Relaxed surfaces of KSe25Sc17 (Cm)

Miller indices refer to the conventional cell with roughly a = 6.7 Å, b = 19.4 Å, c = 17.6 Å, beta = 97.2°. A slab's termination, or an adsorbate's site, needn't be the most stable one. Unless it was free, the lattice is the bulk crystal's, which may come from another functional.

A (001) slab (2 K, 34 Sc and 50 Se atoms), relaxed in r2SCAN with the first 44 atoms held:
86
Lattice="10.2235 0 0 -4.3589 12.6196 0 0 0 33.1082" pbc="T T F"
Se 7.251 2.544 13.442
Se 0.769 3.836 13.442
Se -2.176 6.298 13.446
Se 5.071 8.854 13.442
Se -1.41 10.146 13.442
Se -4.355 12.608 13.446
Se 3.664 1.266 13.462
Se 4.38 5.044 13.462
Se 1.485 7.575 13.462
Se 2.201 11.354 13.462
Sc 5.887 0.845 15.123
Sc 2.891 3.341 15.123
Sc 6.575 4.675 15.078
Sc -0.015 5.93 15.078
Sc 3.707 7.154 15.123
Sc 0.712 9.651 15.123
Sc 4.396 10.985 15.078
Sc -2.194 12.24 15.078
Se 8.029 0.432 16.611
Se 1.46 1.694 16.611
Se 5.14 2.963 16.56
Se -1.454 4.208 16.606
Se 2.171 5.469 16.56
Se 5.85 6.742 16.611
Se -0.72 8.004 16.611
Se 2.96 9.273 16.56
Se -3.633 10.518 16.606
Se -0.008 11.779 16.56
Sc -0.006 0.016 18.134
Sc -2.185 6.326 18.134
Sc 7.202 2.468 18.196
Sc 0.854 3.806 18.196
Sc 5.023 8.777 18.196
Sc -1.325 10.116 18.196
Se -0.736 2.131 19.698
Se 6.626 4.643 19.73
Se -0.035 5.873 19.73
Se -2.916 8.441 19.698
Se 4.447 10.953 19.73
Se -2.214 12.183 19.73
Se 5.863 0.909 19.78
Se 2.87 3.407 19.78
Se 3.683 7.219 19.78
Se 0.691 9.716 19.78
K -0.003 0.019 8.073
Se 5.867 0.825 10.337
Se 2.919 3.336 10.335
Se 6.583 4.659 10.333
Se -0.014 5.913 10.334
Se 3.674 7.137 10.331
Se -2.917 8.443 10.346
Se 0.749 9.659 10.333
Se -0.734 2.127 10.359
Se 4.398 10.961 10.355
Se -2.178 12.22 10.355
Sc 5.159 2.949 11.666
Sc -1.472 4.261 11.74
Sc 2.166 5.442 11.663
Sc 5.859 6.766 11.711
Sc -0.747 8.015 11.711
Sc 2.96 9.224 11.683
Sc 0.021 11.745 11.687
Sc 8.026 0.463 11.763
Sc 1.448 1.723 11.763
Sc -3.633 10.521 11.777
Sc 2.21 5.467 21.447
Sc 2.895 9.259 21.429
Sc 0.055 11.816 21.432
Sc 7.95 0.459 21.515
Sc 1.514 1.766 21.515
Sc 5.104 2.942 21.45
Sc -1.474 4.267 21.53
Sc 5.758 6.74 21.469
Sc -0.655 8.058 21.469
Sc -3.673 10.636 21.505
Se -0.028 0.085 22.844
Se 3.661 1.279 22.85
Se 4.381 5.069 22.848
Se 8.015 6.39 22.831
Se 1.467 7.595 22.842
Se -1.452 10.15 22.849
Se 2.196 11.367 22.845
Se 7.29 2.575 22.868
Se 0.721 3.837 22.87
Se 5.099 8.882 22.85
K -2.93 8.482 25.129

A (001) slab (1 K, 17 Sc and 25 Se atoms), relaxed in r2SCAN with the first 17 atoms held:
43
Lattice="6.6756 0 0 3.3378 9.6633 0 0 0 30.5561" pbc="T T F"
Sc 1.066 1.922 12.526
Sc 4.403 7.741 12.526
Sc 4.461 3.823 12.571
Sc 7.799 5.84 12.571
Se 2.215 3.838 14.008
Se 5.553 5.825 14.008
Se 2.223 0 14.054
Se 5.551 1.933 14.058
Se 8.888 7.73 14.058
Sc 6.658 0 15.582
Sc 3.357 2.05 15.644
Sc 6.694 7.613 15.644
Se 4.421 0 17.146
Se 1.113 1.884 17.178
Se 4.393 3.825 17.228
Se 7.731 5.838 17.228
Se 4.45 7.779 17.178
Se 4.427 0 7.804
Se 1.081 1.918 7.793
Se 4.472 3.861 7.792
Se 7.81 5.803 7.792
Se 4.419 7.745 7.793
Sc 5.528 1.91 9.148
Sc 2.243 3.821 9.097
Sc 5.581 5.842 9.097
Sc 8.866 7.753 9.148
Sc 2.194 0 9.172
Se 0.024 0 10.906
Se 3.301 1.99 10.903
Se 6.672 3.874 10.927
Se 3.334 5.789 10.927
Se 6.638 7.674 10.903
Sc 2.167 0 18.902
Sc 5.536 2.008 18.891
Sc 2.202 3.908 18.858
Sc 5.54 5.756 18.858
Sc 8.873 7.656 18.891
Se 6.633 0 20.283
Se 3.29 1.951 20.295
Se 6.651 3.867 20.294
Se 3.313 5.796 20.294
Se 6.628 7.712 20.295
K 4.399 0 22.461

A (11-1) slab (2 K, 34 Sc and 50 Se atoms), relaxed in r2SCAN with the first 27 atoms held:
86
Lattice="10.2235 0 0 -1.4398 18.0365 0 0 0 28.1219" pbc="T T F"
Se 8.062 0.368 11.772
Se 7.326 5.748 12.634
Sc 5.149 7.222 12.717
Se 2.916 8.952 12.717
Sc 0.794 10.702 12.81
Se 8.769 12.189 12.846
Sc 6.707 13.894 12.95
Se 4.421 15.433 12.93
Sc 2.161 17.26 12.886
Se 1.472 0.656 13.029
Se 0.761 6.042 13.919
Sc 8.76 7.433 14.013
Se 6.658 9.251 13.974
Se 2.225 12.531 14.068
Se 8.046 15.796 14.1
Se 5.152 0.926 14.203
Sc 5.966 17.563 14.165
Se 4.421 6.34 15.092
Sc 2.242 7.781 15.173
Se 0.021 9.566 15.213
Sc 8.022 11.279 15.239
Se 5.879 12.822 15.296
Sc 3.691 14.401 15.349
Se 1.541 16.058 15.42
Sc -0.721 17.809 15.398
Se 8.79 1.24 15.489
Se 8.047 6.623 16.367
Se 2.898 5.27 7.176
Se 8.967 7.9 7.83
Sc 0.809 6.308 8.063
Se 6.512 4.964 8.791
Sc 4.346 6.242 9.024
Se 2.191 8.255 9.13
Se 7.925 11.366 9.111
Se -0.573 17.325 9.142
Se 3.821 14.562 9.185
Sc -0.181 9.755 9.28
Sc 6.045 13.097 9.504
Sc 1.59 16.229 9.524
Sc 7.962 6.559 10.075
Se 0.004 5.156 10.181
Se 5.785 8.419 10.249
Se 1.53 11.619 10.288
Se 4.506 0.044 10.466
Sc 3.589 9.953 10.52
Se 7.34 14.95 10.508
Sc 5.163 16.524 10.689
Se 3.654 5.443 11.419
K 5.923 2.943 11.526
Sc 7.319 10.364 11.537
Sc 1.47 6.836 11.558
Se 9.487 8.68 11.583
Se 5.112 11.918 11.638
Sc -1.341 16.973 11.626
Sc 2.86 13.494 11.677
Se 0.834 15.166 11.74
Sc 1.5 11.547 16.433
Sc 4.423 0.087 16.549
Se 3.646 9.853 16.464
Se -0.681 13.091 16.518
Se 5.184 16.336 16.532
Se 2.271 1.569 16.645
Sc 5.821 8.016 16.591
Sc 9.498 8.521 17.449
Se 1.336 6.851 17.535
Sc 5.253 11.856 17.544
Se 7.322 10.141 17.679
Se 3 13.359 17.784
Se 5.931 1.833 17.891
Sc 0.616 15.033 17.94
Se -1.31 16.752 17.862
Sc 8.248 0.453 18.035
K 3.663 4.302 18.145
Sc 2.739 8.652 18.609
Se 0.67 10.331 18.909
Sc 8.827 12.263 18.891
Sc 4.697 15.362 18.861
Sc 1.535 0.793 19.027
Se 4.931 7.491 18.976
Se 2.326 16.774 19.003
Se 6.353 13.294 19.345
Se 9.624 2.055 19.368
Sc 5.129 0.703 20.012
Se -0.04 13.904 20.115
Se 5.777 17.155 20.289
Se 3.116 2.009 20.704

A (010) slab (2 K, 34 Sc and 50 Se atoms), relaxed in r2SCAN:
86
Lattice="6.6756 0 0 2.2654 17.5482 0 0 0 33.0182" pbc="T T F"
Se 6.487 14.506 7.437
Se 2.38 2.868 7.464
Se 6.527 5.595 7.763
Se 4.722 8.97 7.814
Se 2.263 11.839 7.83
Sc 4.492 4 8.113
Sc 4.354 13.495 8.148
Sc 6.811 10.358 8.31
Sc 1.199 3.897 9.443
Sc 5.647 7.183 9.577
Sc 7.673 13.697 9.578
Se 1.272 8.643 9.739
Sc 3.389 10.267 9.744
Se 5.641 2.46 9.752
Se 3.39 5.665 9.83
Se 3.257 15.092 9.752
Se 5.55 11.937 9.934
Se 2.201 2.574 11.586
Se 6.65 15.042 11.623
Sc 4.446 3.84 11.721
Se 6.702 5.674 11.673
Se 4.504 8.758 11.718
Se 2.271 11.95 11.68
K 6.681 0.053 11.764
Sc 2.27 7.228 11.797
Sc 4.383 13.696 11.781
Se 5.581 2.489 13.626
Se 3.411 5.602 13.586
Se 1.134 8.782 13.625
Sc 3.313 10.321 13.608
Sc 7.739 13.66 13.57
Sc 1.137 3.877 13.653
Sc 5.649 7.184 13.736
Se 5.534 11.975 13.669
Se 3.289 15.093 13.656
Se 2.272 2.501 15.52
Se 6.688 5.564 15.498
Se 4.468 8.822 15.518
Sc 6.71 10.275 15.519
Se 6.704 15.074 15.512
Sc 4.507 3.908 15.606
Se 2.239 11.946 15.552
Sc 4.489 13.732 15.554
Sc 1.169 3.908 17.412
Se 5.61 2.501 17.498
Se 3.35 5.564 17.52
Se 7.806 8.822 17.5
Sc 3.372 10.275 17.5
Se 5.577 11.946 17.466
Sc 7.827 13.732 17.464
Se 3.367 15.074 17.506
Sc 2.311 7.184 19.282
Se 2.196 11.975 19.349
Se 2.243 2.489 19.392
Sc 4.475 3.877 19.365
Se 6.749 5.602 19.432
Se 4.471 8.782 19.393
Sc 6.65 10.321 19.41
Sc 4.401 13.66 19.449
Se 6.627 15.093 19.363
Sc 5.608 7.228 21.221
Sc 7.721 13.696 21.237
K 3.343 0.053 21.254
Sc 1.108 3.84 21.297
Se 3.364 5.674 21.345
Se 1.166 8.758 21.3
Se 5.609 11.95 21.338
Se 5.539 2.574 21.432
Se 3.312 15.042 21.395
Se 2.213 11.937 23.084
Se 6.728 5.665 23.188
Se 2.303 2.46 23.267
Se 4.61 8.643 23.279
Sc 6.727 10.267 23.274
Se 6.595 15.092 23.266
Sc 2.309 7.183 23.442
Sc 4.335 13.697 23.44
Sc 4.537 3.897 23.575
Sc 3.473 10.358 24.708
Sc 1.154 4 24.906
Sc 7.691 13.495 24.87
Se 1.384 8.97 25.205
Se 5.601 11.839 25.188
Se 3.189 5.595 25.255
Se 5.718 2.868 25.554
Se 3.149 14.506 25.582

A (20-3) slab (4 K, 68 Sc and 100 Se atoms), relaxed in r2SCAN with the first 55 atoms held:
172
Lattice="19.3267 0 0 9.6633 19.1826 0 0 0 27.8243" pbc="T T F"
Sc 5.84 8.009 11.995
Sc 13.487 8.009 11.995
Sc 17.405 8.073 11.96
Sc 21.249 8.073 11.96
Se 7.73 6.208 12.39
Se 11.596 6.208 12.39
Se 19.327 6.208 12.402
Se 3.838 6.253 12.413
Se 15.489 6.253 12.413
Sc 17.276 4.296 12.796
Sc 21.377 4.296 12.796
Sc 9.663 4.367 12.788
Se 3.825 2.428 13.104
Se 15.502 2.428 13.104
Se 7.779 2.45 13.177
Se 11.548 2.45 13.177
Se 19.327 2.492 13.163
Sc 2.013 0.414 13.445
Sc 9.663 0.411 13.394
Sc 17.314 0.414 13.445
Sc 5.766 0.442 13.494
Sc 13.561 0.442 13.494
Se 9.663 12.389 13.887
Se 13.517 12.386 13.941
Se 17.406 12.397 13.89
Se 21.248 12.397 13.89
Se 25.136 12.386 13.941
K 19.327 15.191 13.907
Se 9.663 17.924 13.883
Se 13.534 17.891 13.937
Se 17.39 17.894 13.903
Se 21.264 17.894 13.903
Se 25.119 17.891 13.937
Sc 7.739 10.679 14.335
Sc 11.588 10.679 14.335
Sc 19.327 10.655 14.333
Sc 15.485 10.716 14.425
Sc 23.168 10.716 14.425
Se 5.787 8.634 14.691
Se 9.663 8.643 14.709
Se 13.54 8.634 14.691
Se 17.347 8.667 14.665
Se 21.306 8.667 14.665
Sc 3.823 6.661 15.048
Sc 7.741 6.725 15.013
Sc 11.585 6.725 15.013
Sc 15.503 6.661 15.048
Se 17.394 4.86 15.444
Se 21.26 4.86 15.444
Se 5.825 4.904 15.466
Se 9.663 4.86 15.455
Se 13.501 4.904 15.466
Sc 7.613 2.948 15.85
Sc 11.714 2.948 15.85
Sc 19.327 3.018 15.842
Se 13.533 14.446 7.086
Se 25.121 14.446 7.086
Se 17.423 14.615 7.206
Se 21.23 14.615 7.206
Se 9.663 14.728 7.437
Sc 19.327 13.276 8.124
Sc 7.703 13.312 8.168
Sc 11.624 13.312 8.168
Sc 15.532 13.332 8.192
Sc 23.122 13.332 8.192
Se 9.663 11.151 8.549
Se 5.847 11.11 8.62
Se 13.48 11.11 8.62
Se 17.278 11.214 8.596
Se 21.375 11.214 8.596
Se 9.663 7.401 8.98
Sc 7.766 9.373 9.206
Sc 11.561 9.373 9.206
Sc 15.531 9.392 9.171
Sc 23.122 9.392 9.171
Se 5.856 7.54 9.291
Se 13.47 7.54 9.291
Se 17.367 7.536 9.396
Se 21.287 7.536 9.396
Se 5.947 3.673 9.615
Se 13.38 3.673 9.615
Sc 19.327 5.809 9.833
Sc 7.632 5.637 9.905
Sc 11.694 5.637 9.905
Se 9.663 3.836 10.03
Se 17.455 3.845 10.072
Se 21.198 3.845 10.072
K 9.663 16.576 10.368
Sc 7.671 1.924 10.601
Sc 11.656 1.924 10.601
Sc 3.936 2.032 10.552
Sc 15.391 2.032 10.552
Sc 19.327 1.968 10.607
Se 1.969 0.229 10.723
Se 9.663 0.223 10.726
Se 17.358 0.229 10.723
Se 5.768 0.207 10.807
Se 13.558 0.207 10.807
Se 15.445 13.748 10.82
Se 19.327 13.743 10.752
Se 23.208 13.748 10.82
Se 7.742 13.761 10.786
Se 11.585 13.761 10.786
Sc 17.393 12.077 11.185
Sc 21.26 12.077 11.185
Sc 9.663 12.072 11.269
Sc 13.514 12.106 11.296
Sc 25.14 12.106 11.296
Se 7.721 10.012 11.697
Se 11.606 10.012 11.697
Se 15.44 9.983 11.72
Se 19.327 9.985 11.719
Se 23.213 9.983 11.72
Se 1.915 1.133 16.127
Se 5.827 1.079 16.1
Se 9.663 1.138 16.125
Se 13.5 1.079 16.1
Se 17.412 1.133 16.127
Sc 9.663 18.252 16.523
Sc 17.318 18.231 16.576
Sc 21.335 18.231 16.576
Sc 13.578 18.278 16.584
Sc 25.075 18.278 16.584
Se 19.327 16.541 17.001
Se 11.607 16.591 17.03
Se 27.046 16.591 17.03
Se 7.775 10.902 17.054
Se 11.551 10.902 17.054
Se 15.501 10.903 17.106
Se 19.327 10.872 17.052
Se 23.152 10.903 17.106
Se 15.438 16.544 17.073
Se 23.216 16.544 17.073
Sc 17.392 9.129 17.21
Sc 21.261 9.129 17.21
Sc 5.823 9.169 17.217
Sc 13.504 9.169 17.217
Sc 9.663 9.061 17.269
K 9.663 13.891 17.618
Se 3.875 7.287 17.822
Se 7.638 7.278 17.797
Se 11.689 7.278 17.797
Se 15.452 7.287 17.822
Sc 17.414 5.433 17.93
Sc 21.24 5.433 17.93
Sc 5.83 5.19 18.039
Sc 13.497 5.19 18.039
Se 19.327 7.379 18.221
Se 7.709 3.529 18.423
Se 11.618 3.529 18.423
Se 19.327 3.605 18.544
Sc 9.663 1.627 18.705
Sc 2.093 1.697 18.65
Sc 17.234 1.697 18.65
K 19.327 13.611 18.93
Se 3.673 3.862 18.992
Se 15.653 3.862 18.992
Se 17.442 19.117 19.205
Se 21.212 19.117 19.205
Se 13.505 19.159 19.201
Se 25.149 19.159 19.201
Se 19.327 0.093 19.258
Sc 11.654 17.084 19.631
Sc 19.327 17.139 19.603
Sc 26.999 17.084 19.631
Sc 15.496 17.057 19.659
Sc 23.157 17.057 19.659
Se 9.663 15.729 20.44
Se 17.429 15.697 20.54
Se 21.224 15.697 20.54
Se 13.55 15.824 20.669
Se 25.104 15.824 20.669

A (11-2) slab (2 K, 34 Sc and 50 Se atoms), relaxed in r2SCAN with the first 35 atoms held:
86
Lattice="10.2235 0 0 -3.6193 20.4386 0 0 0 27.7362" pbc="T T F"
Se -0.726 8.616 11.713
Se -1.443 12.336 11.911
Sc 2.195 3.12 12.011
Sc 1.469 7.065 12.096
Se -2.153 16.084 12.066
Se 4.362 1.73 12.419
Sc 0.842 10.873 12.393
Sc 0.101 14.738 12.449
Se 3.664 5.488 12.608
Se 2.904 9.216 12.806
Se 2.181 13.033 12.919
Sc 5.857 3.745 13.194
Sc 5.153 7.787 13.218
Se 1.486 16.77 13.197
Se 8.054 2.366 13.462
Sc 3.638 15.343 13.552
Se 7.275 6.09 13.655
Se 6.584 9.909 13.869
Se 5.9 13.68 14.099
Sc -0.716 4.439 14.174
Se 5.14 17.409 14.246
K -3.61 20.386 14.411
Se 1.461 3.009 14.539
Sc 8.05 12.077 14.529
Sc 7.347 16.017 14.545
Se 0.794 6.753 14.765
Se 0.015 10.556 14.953
Se -0.762 14.311 15.156
Sc 2.895 5.031 15.348
Se -1.422 18.057 15.332
Sc 2.157 9.067 15.362
Se 5.12 3.675 15.676
Sc 0.782 16.648 15.737
Se 4.38 7.425 15.852
Se 3.693 11.166 16.072
Se 3.815 12.996 7.707
Sc 5.973 12.089 8.457
Se 8.176 10.376 8.581
Se 7.428 14.149 8.811
K -1.419 17.173 9.226
Se 3.15 3.611 9.315
Sc 0.197 9.069 9.326
Sc -0.724 12.657 9.446
Se 7.282 0.914 9.496
Se 2.074 7.303 9.47
Se 1.484 11.136 9.74
Se 0.766 14.759 9.816
Sc 5.211 2.208 10.058
Sc 4.211 5.828 10.09
Sc 3.037 13.382 10.184
Se 6.595 4.364 10.446
Se 5.903 7.91 10.534
Se 5.195 11.726 10.876
Sc 8.775 2.398 10.955
Se 4.413 15.458 10.979
Se 0.748 1.179 11.158
Sc 7.976 6.41 11.269
Sc 7.228 10.103 11.306
Sc 6.503 14.071 11.432
Se -0.059 4.852 11.466
Se 2.987 15.008 16.176
Sc 6.594 5.668 16.388
Sc 5.866 9.68 16.426
Se 2.168 18.575 16.597
Se 8.788 4.379 16.718
Sc 4.343 17.362 16.73
Sc 4.941 13.457 16.831
Se 7.99 8.083 16.94
Se 7.342 11.813 17.166
Se 6.629 15.442 17.296
Sc -0.623 10.307 17.398
Sc -0.072 6.42 17.702
Sc -1.24 14.053 17.68
Sc -2.259 17.625 17.701
Se 2.157 5.039 17.899
Se 5.93 19.037 17.928
Se 1.477 8.748 18.01
Sc 3.657 7.117 18.315
Se -0.168 16.193 18.435
Sc 2.945 11.115 18.575
Se 0.461 12.224 18.689
Se 5.708 5.566 18.896
Se 5.02 9.303 19.152
Se 4.284 13.068 19.242
Sc 7.095 7.621 19.372
Se -0.892 6.832 20.104

A (11-1) slab (2 K, 34 Sc and 50 Se atoms), relaxed in r2SCAN with the first 33 atoms held:
86
Lattice="10.2235 0 0 -1.4398 18.0365 0 0 0 26.9489" pbc="T T F"
Se 9.506 4.289 11.461
Sc 7.328 5.763 11.544
Se 5.095 7.494 11.544
Sc 2.974 9.244 11.637
Se 0.725 10.73 11.673
Sc 4.34 15.801 11.713
Sc 8.886 12.436 11.777
Se 6.601 13.975 11.757
Se 2.212 17.234 11.856
Se 2.941 4.584 12.746
Sc 0.716 5.975 12.84
Se 8.838 7.793 12.801
Se 4.405 11.072 12.896
Se 0.002 14.338 12.927
Sc 8.145 16.105 12.992
Se 5.891 17.504 13.03
Se 6.6 4.882 13.919
Sc 4.422 6.323 14
Se 2.201 8.108 14.041
Sc -0.022 9.821 14.066
Se 8.059 11.364 14.123
Sc 5.87 12.942 14.176
Se 3.72 14.6 14.248
Sc 1.458 16.351 14.225
Se -0.694 17.819 14.316
Se 0.003 5.165 15.194
Sc 8.06 6.614 15.223
Se 5.861 8.388 15.286
Sc 3.7 10.061 15.268
Se 1.514 11.609 15.374
Se 7.283 14.884 15.445
Sc 5.168 16.695 15.375
Se 4.401 0.076 15.508
Se 8.507 3.821 7.397
Se 4.38 6.846 7.765
Se -0.041 9.785 7.83
Se 1.642 15.812 7.941
Se 6.049 13.06 7.978
Sc 6.519 5.164 8.091
Sc 2.247 8.473 8.239
Sc 8.288 11.578 8.298
Sc 3.797 14.713 8.356
Se 2.09 4.018 8.651
Sc -0.149 5.034 9.052
Se 7.997 7.012 9.137
Se 3.715 10.279 9.166
Sc 5.73 8.514 9.332
Se -0.667 13.434 9.331
Se 5.264 16.582 9.28
Sc 7.35 14.996 9.471
Se 5.798 4.008 10.222
K 8.109 1.447 10.297
Sc 3.515 5.377 10.259
Sc -0.681 8.937 10.317
Se 1.425 7.216 10.361
Se 7.321 10.445 10.431
Sc 0.873 15.482 10.435
Sc 5.122 12.029 10.515
Se 8.818 16.872 10.471
Se 3.044 13.697 10.586
Se 3.672 5.493 16.45
Se 9.494 8.693 16.493
Se 5.17 11.95 16.596
Se 8.082 0.412 16.72
Sc 7.329 10.368 16.715
Se 0.83 15.279 16.681
Sc 1.439 6.827 16.786
Sc 2.795 13.612 16.759
Sc -1.268 17.039 16.868
K 5.612 2.743 16.951
Se 7.159 5.662 17.563
Sc 5.097 7.417 17.564
Se 2.909 8.973 17.632
Sc 0.883 10.843 17.777
Sc 6.849 13.937 17.775
Se 4.473 15.354 17.85
Sc 2.237 17.328 17.888
Se 8.707 12.063 18.041
Se 1.559 0.588 18.198
Sc 8.569 7.415 18.674
Sc 5.833 17.329 18.848
Se 6.604 9.087 18.978
Se 2.222 12.503 18.97
Se 0.604 6.502 19.172
Se 7.92 15.762 19.164
Se 5.238 0.55 19.554

A (22-3) slab (4 K, 68 Sc and 100 Se atoms), relaxed in r2SCAN with the first 86 atoms held:
172
Lattice="10.2235 0 0 -5.0591 38.0301 0 0 0 29.8052" pbc="T T F"
Se 2.904 9.35 12.139
Sc 5.161 23.176 12.236
Sc 5.153 7.878 12.344
Se -2.201 31.858 12.279
Se -2.153 16.254 12.385
Se -2.884 21.741 12.388
K -5.05 37.978 12.408
Se 7.275 6.136 12.534
Sc 0.101 14.867 12.573
Se 2.253 28.615 12.738
Sc 9.507 4.427 12.813
Se 2.181 13.113 12.795
Sc 4.44 27.07 12.883
Se 1.461 2.96 12.97
Se -2.861 35.542 12.988
Se 6.6 25.422 13.172
Sc -0.658 34.089 13.188
Se 6.584 9.885 13.291
Sc -1.424 23.66 13.396
Se 1.555 32.381 13.401
Se 1.486 16.772 13.603
Se 0.742 22.226 13.601
Sc 3.57 30.764 13.642
Se 0.794 6.633 13.727
Sc 3.638 15.309 13.751
Se 5.878 29.142 13.884
Sc -2.151 27.553 14.042
Sc 2.895 4.846 14.059
Se 5.9 13.585 14.055
Se 5.12 3.457 14.191
Se 0.772 36.029 14.182
Sc 8.05 11.937 14.253
Se 0.045 25.919 14.324
Sc 2.9 34.591 14.272
Se 0.015 10.371 14.455
Sc 2.157 8.839 14.648
Se 5.161 32.796 14.61
Se 5.14 17.255 14.732
Se 4.434 22.707 14.724
Sc 2.238 24.11 14.656
Sc 7.347 15.835 14.83
Se 4.38 7.144 14.899
Sc -2.777 31.28 14.878
Sc 6.601 5.376 15.147
Se -0.715 29.58 15.051
Se -0.762 14.058 15.191
Se 8.78 3.941 15.3
K 6.613 20.178 15.319
Sc 1.534 28.108 15.255
Se 4.451 36.485 15.297
Se 3.656 26.366 15.446
Sc -3.518 35.097 15.485
Se 3.693 10.815 15.65
Sc 5.888 24.658 15.725
Se -1.438 33.343 15.706
Sc 5.879 9.27 15.795
Se -1.422 17.742 15.899
Se -2.158 23.19 15.882
Se 8.04 7.622 16.083
Sc 0.782 16.289 16.1
Se 2.965 30.115 16.202
Sc 0.016 5.86 16.307
Se 2.994 14.581 16.313
Se 2.182 4.426 16.513
Se -2.134 37.002 16.515
Sc 5.01 12.964 16.554
Se -2.826 26.864 16.639
Sc 0.018 35.539 16.663
Se 7.318 11.342 16.795
Sc -0.711 9.753 16.953
Sc -0.724 25.076 16.971
Se 2.28 33.815 16.967
Se 2.212 18.229 17.093
Se 1.501 23.687 17.102
Se 1.484 8.119 17.235
Sc 4.34 16.791 17.183
Sc 4.43 32.167 17.164
Se -3.604 30.601 17.367
Se 6.601 14.996 17.521
Se 5.874 4.907 17.636
Sc 3.678 6.31 17.567
Sc -1.462 29.069 17.559
Se 1.521 37.485 17.643
Sc 3.728 36.065 17.741
Sc -1.337 13.48 17.79
Se 0.761 27.374 17.811
Se 3.811 13.794 7.633
Se 7.259 1.6 7.665
Se 3.1 4.295 7.885
Se 8.174 11.09 8.143
Sc 5.973 12.797 8.251
Sc 5.172 2.772 8.376
Se 2.065 7.928 8.57
Sc 0.178 9.682 8.723
Se 7.432 14.787 8.892
Sc 4.177 6.364 9.017
Se 6.554 4.865 9.11
Se 0.641 1.545 9.332
Sc 8.705 2.851 9.34
Sc -0.724 13.216 9.334
Se 1.476 11.667 9.422
Se 5.887 8.372 9.713
K -1.414 17.746 9.739
Se 0.766 15.251 9.97
Sc 3.037 13.834 10.135
Se -0.078 5.201 10.188
Sc 7.955 6.771 10.205
Sc 2.097 3.334 10.316
Se 5.203 12.107 10.599
Se 3.692 21.893 10.581
Se 0.089 34.108 10.623
Se 4.367 1.976 10.651
Sc 7.241 10.433 10.78
Se -0.48 24.524 10.806
Se -0.751 8.877 11.02
Se 4.512 31.357 11.024
Sc 1.456 7.335 11.11
Sc 2.28 33.112 11.059
Se 4.409 15.782 11.221
Sc 1.593 23.038 11.333
Se 3.621 5.682 11.466
Sc 6.509 14.358 11.452
Se -1.576 28.147 11.467
Sc -3.499 29.899 11.559
Sc 5.828 3.867 11.73
Se -1.445 12.567 11.742
Se 8.01 2.463 11.832
Se 3.807 35.033 11.751
Sc 0.57 26.623 11.874
Sc 0.876 11.05 12.039
Se 2.975 25.142 11.977
Sc -4.331 33.497 12.212
Se -4.307 34.28 18.017
Sc 2.943 10.425 18.113
Sc 2.993 25.559 18.064
Sc -2.243 17.063 18.203
Se 5.178 24.235 18.247
Sc 7.229 6.867 18.43
Se 5.033 8.465 18.473
Se 0.402 11.479 18.462
Se 0.056 31.079 18.52
Se 5.903 18.369 18.583
K 8.051 2.414 18.655
Se -0.173 15.484 18.734
Sc 2.236 29.542 18.7
Se -4.994 37.99 18.792
Se 9.407 5.745 18.859
Se 4.351 12.242 18.951
Se 4.369 27.887 18.973
Sc -2.68 36.635 19.155
Se -0.591 34.883 19.263
Se -1.46 24.73 19.5
Sc 6.535 26.125 19.489
Sc 1.352 33.216 19.615
Sc 5.987 30.007 19.749
Se 3.735 31.544 19.733
Se -2.133 28.387 20.137
Sc 0.818 37.107 20.116
Se 3.75 0.394 20.234
Sc 0.041 26.72 20.209
Se 3.062 35.11 20.38
Se 2.098 25.115 20.549
Sc 5.431 33.69 20.475
Sc -0.664 30.66 20.999
Sc 4.422 37.206 21.067
Sc 3.481 27.082 21.311
Se 1.404 28.781 21.326
Se -3.143 31.738 21.284
Se 7.467 0.57 21.55
Se -3.717 35.692 21.597
Se 5.718 26.205 21.93
Se 0.691 32.48 21.947
